Relaxed crystal structures

HgIn4Te2Se (P2/m), relaxed in r2SCAN+rVV10:
{"group": "P2/m", "cell": {"a": 7.195, "b": 4.292, "c": 7.59, "beta": 109.32}, "sites": [["Hg", "1a", 0, 0, 0], ["In", "2m", 0.2293, 0, 0.745], ["In", "2n", 0.2278, 0.5, 0.2477], ["Te", "1e", 0.5, 0.5, 0], ["Te", "1g", 0.5, 0, 0.5], ["Se", "1f", 0, 0.5, 0.5]]}

LaPdIn5 (P4/mmm), relaxed in r2SCAN+rVV10:
{"group": "P4/mmm", "cell": {"a": 4.729, "c": 7.603}, "sites": [["La", "1a", 0, 0, 0], ["Pd", "1b", 0, 0, 0.5], ["In", "1c", 0.5, 0.5, 0], ["In", "4i", 0, 0.5, 0.3042]]}

La11Rh4In9 (Cmmm), relaxed in r2SCAN+rVV10:
{"group": "Cmmm", "cell": {"a": 15.073, "b": 22.372, "c": 3.887}, "sites": [["La", "2a", 0, 0, 0], ["La", "4g", 0.3137, 0, 0], ["La", "4i", 0, 0.1607, 0], ["La", "4i", 0, 0.3751, 0], ["La", "8p", 0.2471, 0.1704, 0], ["Rh", "8q", 0.1578, 0.396, 0.5], ["In", "2c", 0.5, 0, 0.5], ["In", "8q", 0.0994, 0.2653, 0.5], ["In", "8q", 0.1513, 0.0684, 0.5]]}

La11Rh4In9 (Cmmm), relaxed in PBEsol:
{"group": "Cmmm", "cell": {"a": 14.927, "b": 22.116, "c": 3.851}, "sites": [["La", "2a", 0, 0, 0], ["La", "4g", 0.3134, 0, 0], ["La", "4i", 0, 0.16, 0], ["La", "4i", 0, 0.3745, 0], ["La", "8p", 0.2468, 0.1713, 0], ["Rh", "8q", 0.1563, 0.3967, 0.5], ["In", "2c", 0.5, 0, 0.5], ["In", "8q", 0.1001, 0.2647, 0.5], ["In", "8q", 0.1508, 0.069, 0.5]]}

CdIn2SnAs4 (I-4), relaxed in r2SCAN+rVV10:
{"group": "I-4", "cell": {"a": 6.073, "c": 12.165}, "sites": [["In", "2a", 0, 0, 0], ["Sn", "2b", 0, 0, 0.5], ["In", "2c", 0, 0.5, 0.25], ["Cd", "2d", 0, 0.5, 0.75], ["As", "8g", 0.2481, 0.2478, 0.3744]]}
